Relaxed surfaces of Ir3Bi5Mo12O48 (P1)

Miller indices refer to the conventional cell with roughly a = 9.7 Å, b = 9.8 Å, c = 13.6 Å, alpha = 90.6°, beta = 89.8°, gamma = 89.6°. A slab's termination, or an adsorbate's site, needn't be the most stable one. Unless it was free, the lattice is the bulk crystal's, which may come from another functional.

A (001) slab (5 Bi, 3 Ir, 12 Mo and 48 O atoms), relaxed in r2SCAN with the first 38 atoms held:
68
Lattice="9.6523 0 0 0.0736 9.7697 0 0 0 28.222" pbc="T T F"
O 6.585 7.793 9.001
O 2.06 8.936 9.447
O 8.53 0.869 9.726
Mo 4.842 2.068 9.846
Mo 5.148 7.157 9.78
O 1.776 5.188 10.269
O 3.488 1.26 10.662
O 5.605 5.811 10.842
O 4.428 8.416 10.802
O 6.004 2.696 11.04
Bi 7.437 4.469 11.176
Ir 2.73 9.329 11.274
Mo 8.986 1.08 11.421
O 0.978 0.515 11.709
O 8.907 2.801 11.829
Mo 1.257 5.96 11.779
O 9.151 6.063 11.754
O 1.933 7.597 11.865
O 7.879 0.147 12.434
O 1.745 4.911 13.119
O 3.381 9.723 13.107
O 6.769 4.613 13.279
O 6.162 7.372 13.989
O 3.326 2.712 14.129
O 4.159 5.371 14.354
Mo 5.896 5.684 14.406
Mo 3.701 1.013 14.467
Bi 7.437 9.281 14.6
O 5.425 0.854 14.815
Ir 2.516 4.391 14.862
O 9.134 7.725 14.944
O 8.82 1.081 15.348
O 0.867 3.403 15.354
O 1.711 6.035 15.623
O 2.774 0.5 15.894
O 6.521 5.387 16.026
Mo 0.368 6.98 16.285
Mo 9.482 2.384 16.362
O 8.276 4.716 6.192
O 2.87 8.875 6.708
O 7.957 1.982 6.997
O 0.141 9.353 7.338
Mo 8.438 3.664 7.506
O 1.239 6.694 7.734
Mo 1.63 8.468 7.789
Bi 7.616 0.066 7.889
O 0.478 3.698 8.117
Bi 2.364 4.905 8.204
O 3.955 6.571 8.611
O 5.688 0.979 8.747
O 7.367 4.19 8.816
O 4.142 3.407 8.968
O 3.364 3.902 16.577
O 7.078 8.84 16.802
O 8.163 3.327 17.09
O 8.914 5.99 17.251
O 1.042 8.245 17.299
O 0.806 1.689 17.644
Ir 7.259 4.996 17.73
O 4.301 8.449 17.67
Bi 2.531 0.049 18.016
Mo 3.995 3.487 18.186
Mo 6.044 8.306 18.152
O 3.933 1.69 18.348
O 5.711 3.985 18.385
O 6.455 6.597 18.565
O 3.035 4.207 19.383
O 6.322 9.259 19.519

A (001) slab (5 Bi, 3 Ir, 12 Mo and 48 O atoms), relaxed in r2SCAN with the first 21 atoms held:
68
Lattice="9.6523 0 0 0.0736 9.7697 0 0 0 28.222" pbc="T T F"
O 6.322 9.259 6.197
O 3.035 4.207 6.334
O 6.455 6.597 7.151
O 5.711 3.985 7.332
O 3.933 1.69 7.368
Mo 3.995 3.487 7.53
Mo 6.044 8.306 7.565
Bi 2.531 0.049 7.701
Ir 7.259 4.996 7.986
O 4.301 8.449 8.046
O 0.806 1.689 8.072
O 1.042 8.245 8.417
O 8.914 5.99 8.465
O 8.163 3.327 8.626
O 7.078 8.84 8.915
O 3.364 3.902 9.139
Mo 9.482 2.384 9.354
Mo 0.368 6.98 9.432
O 6.521 5.387 9.691
O 2.774 0.5 9.822
O 1.711 6.035 10.093
O 8.806 1.09 10.372
O 0.857 3.407 10.369
O 9.127 7.718 10.78
O 5.434 0.922 10.881
Ir 2.511 4.395 10.871
Bi 7.448 9.268 11.077
Mo 3.721 1.025 11.252
Mo 5.882 5.657 11.328
O 4.132 5.403 11.391
O 3.307 2.708 11.615
O 6.238 7.31 11.809
O 6.711 4.513 12.369
O 1.748 4.908 12.64
O 3.473 9.697 12.602
O 8.032 0.182 13.277
O 2.267 7.486 14.017
O 1.091 0.324 14.127
Mo 1.603 5.852 14.13
O 9.148 2.656 14.231
Mo 9.115 0.91 14.441
Bi 7.622 4.419 14.531
O 9.56 5.963 14.523
Ir 2.941 9.312 14.489
O 6.18 2.697 14.745
O 5.961 5.928 14.868
O 4.713 8.514 14.925
O 3.625 1.308 14.998
O 2.463 4.961 15.451
Mo 4.975 2.05 15.889
Mo 5.452 7.249 15.938
O 8.541 0.519 16.099
O 2.362 9.022 16.357
O 7.776 4.262 16.761
O 6.857 7.898 16.777
O 4.354 3.361 16.875
O 5.77 0.905 16.953
O 4.28 6.603 17.082
O 0.89 3.564 17.488
Bi 2.714 4.869 17.561
O 1.352 6.59 17.59
Mo 1.711 8.337 17.867
Bi 7.757 9.764 17.976
Mo 8.841 3.655 18.069
O 0.179 9.132 18.363
O 8.25 2.037 18.589
O 2.845 8.517 19.114
O 8.764 4.715 19.385

A (001) slab with H2O added as an adsorbate (5 Bi, 2 H, 3 Ir, 12 Mo and 49 O atoms), relaxed in r2SCAN with the first 19 atoms held:
71
Lattice="9.6523 0 0 0.0736 9.7697 0 0 0 28.222" pbc="T T F"
O 8.276 4.716 6.197
O 2.87 8.875 6.714
O 7.957 1.982 7.002
O 0.141 9.353 7.343
Mo 8.438 3.664 7.511
O 1.239 6.694 7.739
Mo 1.63 8.468 7.795
Bi 7.616 0.066 7.895
O 0.478 3.698 8.122
Bi 2.364 4.905 8.21
O 3.955 6.571 8.616
O 5.688 0.979 8.752
O 7.367 4.19 8.821
O 4.142 3.407 8.973
O 6.585 7.793 9.007
O 2.06 8.936 9.453
O 8.53 0.869 9.732
Mo 5.148 7.157 9.786
Mo 4.842 2.068 9.852
O 1.953 5.125 10.269
O 3.496 1.252 10.672
O 4.45 8.435 10.802
O 5.611 5.813 10.864
O 5.996 2.684 11.076
Bi 7.37 4.445 11.166
Ir 2.747 9.327 11.273
Mo 8.992 1.049 11.454
O 9.214 6.103 11.536
O 0.992 0.502 11.723
Mo 1.286 5.953 11.73
O 8.893 2.752 11.881
O 1.993 7.567 11.853
O 7.918 0.1 12.464
O 1.6 4.9 13.116
O 3.394 9.74 13.107
O 6.727 4.673 13.337
O 6.114 7.405 14.078
O 3.173 2.704 14.212
O 4.067 5.405 14.254
Mo 5.804 5.709 14.436
Mo 3.569 1.006 14.513
Bi 7.349 9.321 14.693
Ir 2.436 4.454 14.859
O 9.045 7.823 14.915
O 5.255 0.898 14.961
O 8.777 1.147 15.358
O 0.806 3.485 15.452
O 1.639 6.132 15.552
O 2.535 0.371 15.855
O 6.357 5.364 16.079
Mo 0.283 7.039 16.243
Mo 9.443 2.407 16.412
O 3.338 4.077 16.585
O 7.053 8.912 16.883
O 8.116 3.318 17.172
O 8.835 6.005 17.162
O 0.938 8.259 17.331
O 4.228 8.396 17.569
O 0.761 1.687 17.697
Ir 7.223 4.997 17.791
Bi 2.477 0.03 17.962
O 3.98 1.655 17.998
Mo 3.977 3.452 18.121
Mo 5.94 8.315 18.152
O 5.659 3.992 18.497
O 6.378 6.628 18.564
O 2.942 3.904 19.393
H 8.73 3.872 19.534
O 8.08 4.584 19.648
O 6.077 9.257 19.557
H 7.353 4.204 20.167

A (001) slab with H2O added as an adsorbate (5 Bi, 2 H, 3 Ir, 12 Mo and 49 O atoms), relaxed in r2SCAN with the first 21 atoms held:
71
Lattice="9.6523 0 0 0.0736 9.7697 0 0 0 28.222" pbc="T T F"
O 6.322 9.259 6.197
O 3.035 4.207 6.334
O 6.455 6.597 7.151
O 5.711 3.985 7.332
O 3.933 1.69 7.368
Mo 3.995 3.487 7.53
Mo 6.044 8.306 7.565
Bi 2.531 0.049 7.701
Ir 7.259 4.996 7.986
O 4.301 8.449 8.046
O 0.806 1.689 8.072
O 1.042 8.245 8.417
O 8.914 5.99 8.465
O 8.163 3.327 8.626
O 7.078 8.84 8.915
O 3.364 3.902 9.139
Mo 9.482 2.384 9.354
Mo 0.368 6.98 9.432
O 6.521 5.387 9.691
O 2.774 0.5 9.822
O 1.711 6.035 10.093
O 8.809 1.092 10.378
O 0.858 3.408 10.365
O 5.45 0.94 10.845
O 9.127 7.717 10.779
Ir 2.511 4.392 10.871
Bi 7.448 9.275 11.078
Mo 3.74 1.034 11.237
Mo 5.883 5.662 11.326
O 4.136 5.39 11.396
O 3.315 2.71 11.609
O 6.216 7.32 11.798
O 6.736 4.532 12.371
O 1.74 4.877 12.645
O 3.523 9.713 12.597
O 7.988 0.161 13.29
O 2.21 7.502 13.89
O 1.089 0.371 14.012
Mo 1.522 5.888 14.08
O 9.087 2.678 14.158
Mo 9.112 0.93 14.393
O 9.466 6.035 14.383
Ir 2.899 9.294 14.443
Bi 7.555 4.408 14.531
O 6.091 2.711 14.66
O 5.839 5.859 14.865
O 4.631 8.458 14.939
O 3.592 1.255 15.045
O 2.284 5.083 15.517
Mo 4.96 2.041 15.866
Mo 5.38 7.194 15.94
O 8.63 0.561 16.071
O 2.209 8.906 16.25
O 6.807 7.843 16.727
O 4.321 3.339 16.848
O 7.639 4.18 16.786
O 5.851 0.923 16.896
O 4.235 6.582 17.139
O 0.745 3.666 17.626
Bi 2.644 4.889 17.598
Mo 1.823 8.471 17.929
Bi 7.738 9.74 17.948
O 1.484 6.693 17.996
Mo 8.672 3.643 18.144
O 0.341 9.288 18.439
O 8.128 2 18.66
O 3.118 8.926 18.969
O 8.468 4.706 19.444
H 4.822 9.264 19.383
O 5.732 9.492 19.679
H 5.538 0.436 20.313

A (001) slab with H2O added as an adsorbate (5 Bi, 2 H, 3 Ir, 12 Mo and 49 O atoms), relaxed in r2SCAN with the first 19 atoms held:
71
Lattice="9.6523 0 0 0.0736 9.7697 0 0 0 28.222" pbc="T T F"
O 8.276 4.716 6.197
O 2.87 8.875 6.714
O 7.957 1.982 7.002
O 0.141 9.353 7.343
Mo 8.438 3.664 7.511
O 1.239 6.694 7.739
Mo 1.63 8.468 7.795
Bi 7.616 0.066 7.895
O 0.478 3.698 8.122
Bi 2.364 4.905 8.21
O 3.955 6.571 8.616
O 5.688 0.979 8.752
O 7.367 4.19 8.821
O 4.142 3.407 8.973
O 6.585 7.793 9.007
O 2.06 8.936 9.453
O 8.53 0.869 9.732
Mo 5.148 7.157 9.786
Mo 4.842 2.068 9.852
O 1.952 5.111 10.285
O 3.494 1.253 10.675
O 4.454 8.441 10.798
O 5.606 5.818 10.869
O 6.006 2.693 11.062
Bi 7.386 4.459 11.157
Ir 2.749 9.324 11.275
Mo 9.01 1.091 11.442
O 9.252 6.083 11.621
O 0.988 0.489 11.729
O 8.973 2.814 11.798
Mo 1.326 5.926 11.771
O 2.019 7.548 11.86
O 7.897 0.225 12.478
O 3.388 9.755 13.108
O 1.674 4.877 13.162
O 6.77 4.658 13.309
O 6.192 7.421 14.073
O 3.248 2.701 14.289
O 4.112 5.427 14.262
Mo 5.861 5.715 14.411
Mo 3.585 0.98 14.538
Bi 7.38 9.32 14.705
Ir 2.507 4.462 14.912
O 9.109 7.828 14.934
O 5.265 0.821 14.994
O 8.817 1.165 15.403
O 0.894 3.474 15.538
O 1.682 6.133 15.587
O 2.526 0.343 15.86
O 6.421 5.336 16.025
Mo 0.31 7.027 16.264
Mo 9.504 2.393 16.474
O 3.441 4.155 16.652
O 7.068 8.875 16.864
O 8.19 3.311 17.23
O 8.841 5.999 17.154
O 0.949 8.242 17.394
O 4.208 8.339 17.467
O 0.809 1.616 17.744
Ir 7.287 4.987 17.824
O 3.993 1.684 17.932
Bi 2.523 9.703 17.958
Mo 5.909 8.275 18.097
Mo 3.99 3.423 18.162
O 6.347 6.6 18.524
O 5.778 3.934 18.7
O 2.897 3.781 19.394
O 5.965 9.24 19.491
H 6.262 3.915 19.578
H 8.593 3.97 19.654
O 7.896 4.638 19.675

A (001) slab with H2O added as an adsorbate (5 Bi, 2 H, 3 Ir, 12 Mo and 49 O atoms), relaxed in r2SCAN with the first 19 atoms held:
71
Lattice="9.6523 0 0 0.0736 9.7697 0 0 0 28.222" pbc="T T F"
O 8.276 4.716 6.197
O 2.87 8.875 6.714
O 7.957 1.982 7.002
O 0.141 9.353 7.343
Mo 8.438 3.664 7.511
O 1.239 6.694 7.739
Mo 1.63 8.468 7.795
Bi 7.616 0.066 7.895
O 0.478 3.698 8.122
Bi 2.364 4.905 8.21
O 3.955 6.571 8.616
O 5.688 0.979 8.752
O 7.367 4.19 8.821
O 4.142 3.407 8.973
O 6.585 7.793 9.007
O 2.06 8.936 9.453
O 8.53 0.869 9.732
Mo 5.148 7.157 9.786
Mo 4.842 2.068 9.852
O 1.952 5.121 10.27
O 3.497 1.252 10.674
O 4.45 8.436 10.801
O 5.609 5.814 10.865
O 5.997 2.686 11.074
Bi 7.373 4.45 11.164
Ir 2.747 9.326 11.273
Mo 8.997 1.062 11.451
O 9.215 6.103 11.54
O 0.991 0.499 11.724
Mo 1.288 5.951 11.731
O 8.915 2.771 11.859
O 1.995 7.564 11.851
O 7.913 0.135 12.469
O 1.608 4.902 13.118
O 3.393 9.736 13.109
O 6.745 4.687 13.338
O 6.109 7.413 14.088
O 3.169 2.697 14.216
O 4.081 5.392 14.261
Mo 5.814 5.712 14.442
Mo 3.578 1.002 14.514
Bi 7.355 9.319 14.697
O 5.269 0.903 14.948
Ir 2.441 4.451 14.861
O 9.05 7.813 14.93
O 8.798 1.137 15.361
O 0.803 3.494 15.451
O 1.656 6.134 15.554
O 2.559 0.363 15.867
O 6.373 5.37 16.083
Mo 0.295 7.032 16.252
Mo 9.447 2.409 16.411
O 3.343 4.069 16.586
O 7.057 8.914 16.881
O 8.107 3.306 17.161
O 8.857 5.986 17.171
O 0.948 8.252 17.34
O 4.237 8.401 17.604
O 0.77 1.703 17.699
Ir 7.233 4.992 17.794
Bi 2.486 0.032 17.975
O 3.984 1.657 18.019
Mo 3.981 3.455 18.126
Mo 5.959 8.316 18.163
O 5.664 3.999 18.499
O 6.404 6.63 18.565
O 2.943 3.917 19.392
H 8.814 3.946 19.547
O 6.12 9.256 19.566
O 8.079 4.568 19.656
H 7.379 4.085 20.123

A (001) slab with NH3 added as an adsorbate (5 Bi, 3 H, 3 Ir, 12 Mo, 1 N and 48 O atoms), relaxed in r2SCAN with the first 21 atoms held:
72
Lattice="9.6523 0 0 0.0736 9.7697 0 0 0 28.222" pbc="T T F"
O 6.322 9.259 6.197
O 3.035 4.207 6.334
O 6.455 6.597 7.151
O 5.711 3.985 7.332
O 3.933 1.69 7.368
Mo 3.995 3.487 7.53
Mo 6.044 8.306 7.565
Bi 2.531 0.049 7.701
Ir 7.259 4.996 7.986
O 4.301 8.449 8.046
O 0.806 1.689 8.072
O 1.042 8.245 8.417
O 8.914 5.99 8.465
O 8.163 3.327 8.626
O 7.078 8.84 8.915
O 3.364 3.902 9.139
Mo 9.482 2.384 9.354
Mo 0.368 6.98 9.432
O 6.521 5.387 9.691
O 2.774 0.5 9.822
O 1.711 6.035 10.093
O 8.808 1.094 10.379
O 0.858 3.411 10.362
O 9.129 7.713 10.782
O 5.442 0.922 10.878
Ir 2.508 4.393 10.868
Bi 7.445 9.278 11.083
Mo 3.726 1.031 11.246
Mo 5.882 5.667 11.326
O 4.139 5.382 11.394
O 3.309 2.712 11.609
O 6.192 7.33 11.783
O 6.745 4.558 12.395
O 1.725 4.895 12.629
O 3.47 9.721 12.604
O 7.925 0.204 13.289
O 2.106 7.531 13.89
O 1.032 0.45 13.985
O 9.015 2.777 14.018
Mo 1.413 5.914 14.039
O 9.341 6.062 14.242
Mo 9.057 1.038 14.338
Ir 2.811 9.319 14.441
Bi 7.463 4.43 14.556
O 6.029 2.704 14.663
O 5.691 5.843 14.836
O 3.527 1.266 15.049
O 4.524 8.461 14.952
O 2.09 5.097 15.511
Mo 4.886 2.059 15.873
Mo 5.245 7.167 15.932
O 8.589 0.768 16.031
O 2.095 8.937 16.243
O 6.675 7.781 16.729
O 4.225 3.37 16.818
O 7.474 4.132 16.845
O 5.753 0.949 16.942
O 4.083 6.56 17.122
Bi 2.492 4.902 17.581
O 0.582 3.685 17.668
Mo 1.748 8.484 17.928
Bi 7.687 9.751 17.893
O 1.363 6.708 17.997
Mo 8.517 3.619 18.196
O 0.297 9.329 18.482
O 8.004 1.963 18.725
O 3.065 8.899 18.947
H 4.954 9.436 19.412
O 8.29 4.679 19.497
N 5.862 9.763 19.751
H 5.689 0.977 19.977
H 6.061 9.273 20.616

A (001) slab with NH3 added as an adsorbate (5 Bi, 3 H, 3 Ir, 12 Mo, 1 N and 48 O atoms), relaxed in r2SCAN with the first 19 atoms held:
72
Lattice="9.6523 0 0 0.0736 9.7697 0 0 0 28.222" pbc="T T F"
O 8.276 4.716 6.197
O 2.87 8.875 6.714
O 7.957 1.982 7.002
O 0.141 9.353 7.343
Mo 8.438 3.664 7.511
O 1.239 6.694 7.739
Mo 1.63 8.468 7.795
Bi 7.616 0.066 7.895
O 0.478 3.698 8.122
Bi 2.364 4.905 8.21
O 3.955 6.571 8.616
O 5.688 0.979 8.752
O 7.367 4.19 8.821
O 4.142 3.407 8.973
O 6.585 7.793 9.007
O 2.06 8.936 9.453
O 8.53 0.869 9.732
Mo 5.148 7.157 9.786
Mo 4.842 2.068 9.852
O 1.958 5.123 10.269
O 3.499 1.251 10.676
O 4.449 8.435 10.801
O 5.609 5.812 10.865
O 5.995 2.684 11.077
Bi 7.366 4.449 11.172
Ir 2.746 9.326 11.274
Mo 8.994 1.053 11.453
O 9.203 6.121 11.496
O 0.991 0.499 11.725
Mo 1.273 5.961 11.716
O 8.904 2.757 11.873
O 1.989 7.569 11.85
O 7.911 0.111 12.463
O 1.566 4.91 13.106
O 3.392 9.727 13.115
O 6.739 4.692 13.341
O 6.069 7.421 14.063
O 3.124 2.694 14.181
O 4.051 5.38 14.229
Mo 5.781 5.719 14.426
Mo 3.573 1.016 14.504
Bi 7.332 9.315 14.674
Ir 2.409 4.447 14.838
O 5.268 0.953 14.927
O 9.02 7.806 14.917
O 8.769 1.132 15.334
O 0.765 3.499 15.43
O 1.642 6.136 15.542
O 2.588 0.382 15.887
O 6.314 5.404 16.073
Mo 0.278 7.031 16.236
Mo 9.399 2.416 16.384
O 3.311 4.034 16.553
O 7.031 8.91 16.87
O 8.048 3.313 17.108
O 8.855 5.981 17.171
O 0.927 8.253 17.321
O 0.719 1.713 17.68
O 4.246 8.445 17.719
Ir 7.226 5.004 17.805
Bi 2.448 0.068 17.987
Mo 3.927 3.517 18.136
O 3.897 1.71 18.156
Mo 5.987 8.343 18.204
O 5.613 4.043 18.463
O 6.455 6.659 18.623
O 2.894 4.102 19.361
H 9.114 4.435 19.534
N 8.111 4.604 19.608
O 6.233 9.301 19.584
H 7.674 3.781 20.021
H 7.96 5.392 20.236

A (001) slab with NH3 added as an adsorbate (5 Bi, 3 H, 3 Ir, 12 Mo, 1 N and 48 O atoms), relaxed in r2SCAN with the first 19 atoms held:
72
Lattice="9.6523 0 0 0.0736 9.7697 0 0 0 28.222" pbc="T T F"
O 8.276 4.716 6.197
O 2.87 8.875 6.714
O 7.957 1.982 7.002
O 0.141 9.353 7.343
Mo 8.438 3.664 7.511
O 1.239 6.694 7.739
Mo 1.63 8.468 7.795
Bi 7.616 0.066 7.895
O 0.478 3.698 8.122
Bi 2.364 4.905 8.21
O 3.955 6.571 8.616
O 5.688 0.979 8.752
O 7.367 4.19 8.821
O 4.142 3.407 8.973
O 6.585 7.793 9.007
O 2.06 8.936 9.453
O 8.53 0.869 9.732
Mo 5.148 7.157 9.786
Mo 4.842 2.068 9.852
O 1.95 5.123 10.267
O 3.5 1.251 10.678
O 4.449 8.435 10.802
O 5.609 5.814 10.866
O 5.996 2.685 11.075
Bi 7.37 4.45 11.168
Ir 2.746 9.325 11.274
Mo 8.995 1.057 11.451
O 9.203 6.117 11.511
O 0.99 0.497 11.725
Mo 1.274 5.959 11.719
O 1.988 7.568 11.848
O 8.909 2.762 11.867
O 7.909 0.121 12.463
O 1.576 4.91 13.108
O 3.39 9.72 13.117
O 6.753 4.689 13.341
O 6.088 7.422 14.054
O 3.161 2.696 14.151
O 4.067 5.387 14.221
Mo 5.798 5.72 14.422
Mo 3.597 1.018 14.494
Bi 7.351 9.306 14.675
Ir 2.436 4.437 14.829
O 5.298 0.944 14.898
O 9.046 7.783 14.904
O 8.793 1.123 15.345
O 0.804 3.475 15.431
O 1.666 6.116 15.552
O 2.625 0.412 15.895
O 6.329 5.407 16.07
Mo 0.303 7.025 16.23
Mo 9.425 2.409 16.389
O 3.355 4.003 16.529
O 7.053 8.907 16.871
O 8.077 3.321 17.1
O 8.876 5.989 17.178
O 0.955 8.262 17.297
O 0.734 1.71 17.696
O 4.268 8.457 17.717
Ir 7.247 5.008 17.801
Bi 2.464 0.07 17.993
Mo 3.945 3.531 18.135
O 3.889 1.728 18.217
Mo 6.007 8.342 18.205
O 5.638 4.037 18.455
O 6.463 6.654 18.621
O 2.912 4.177 19.329
H 9.161 4.536 19.514
N 8.15 4.622 19.597
O 6.257 9.297 19.586
H 7.785 3.757 19.989
H 7.943 5.379 20.245

A (001) slab (5 Bi, 3 Ir, 12 Mo and 48 O atoms), relaxed in r2SCAN with the first 19 atoms held:
68
Lattice="9.6523 0 0 0.0736 9.7697 0 0 0 28.222" pbc="T T F"
O 8.276 4.716 6.197
O 2.87 8.875 6.714
O 7.957 1.982 7.002
O 0.141 9.353 7.343
Mo 8.438 3.664 7.511
O 1.239 6.694 7.739
Mo 1.63 8.468 7.795
Bi 7.616 0.066 7.895
O 0.478 3.698 8.122
Bi 2.364 4.905 8.21
O 3.955 6.571 8.616
O 5.688 0.979 8.752
O 7.367 4.19 8.821
O 4.142 3.407 8.973
O 6.585 7.793 9.007
O 2.06 8.936 9.453
O 8.53 0.869 9.732
Mo 5.148 7.157 9.786
Mo 4.842 2.068 9.852
O 1.949 5.118 10.271
O 3.499 1.252 10.677
O 4.451 8.435 10.804
O 5.608 5.813 10.863
O 6.004 2.688 11.068
Bi 7.378 4.452 11.149
Ir 2.748 9.326 11.275
Mo 9.002 1.074 11.448
O 9.221 6.096 11.564
O 0.991 0.499 11.724
Mo 1.296 5.945 11.74
O 8.935 2.79 11.836
O 1.998 7.562 11.852
O 7.915 0.172 12.483
O 1.632 4.902 13.127
O 3.392 9.739 13.112
O 6.721 4.655 13.322
O 6.128 7.361 14.128
O 3.155 2.684 14.259
O 4.095 5.365 14.315
Mo 3.583 0.988 14.529
Mo 5.83 5.668 14.462
Bi 7.37 9.344 14.721
O 5.282 0.903 14.943
Ir 2.435 4.448 14.887
O 9.073 7.842 14.963
O 8.752 1.176 15.373
O 0.775 3.518 15.458
O 1.661 6.142 15.565
O 2.587 0.318 15.877
O 6.446 5.275 16.09
Mo 0.312 7.044 16.278
Mo 9.447 2.421 16.438
O 3.306 4.074 16.629
O 7.066 8.936 16.895
O 8.136 3.312 17.24
O 8.861 6.003 17.194
O 0.975 8.247 17.373
O 4.256 8.388 17.61
O 0.806 1.673 17.663
Ir 7.231 5.004 17.789
Bi 2.515 0.036 18.002
O 4.023 1.64 17.985
Mo 4 3.439 18.141
Mo 5.971 8.325 18.177
O 5.677 4.015 18.481
O 6.435 6.633 18.575
O 2.994 3.858 19.438
O 6.114 9.256 19.581
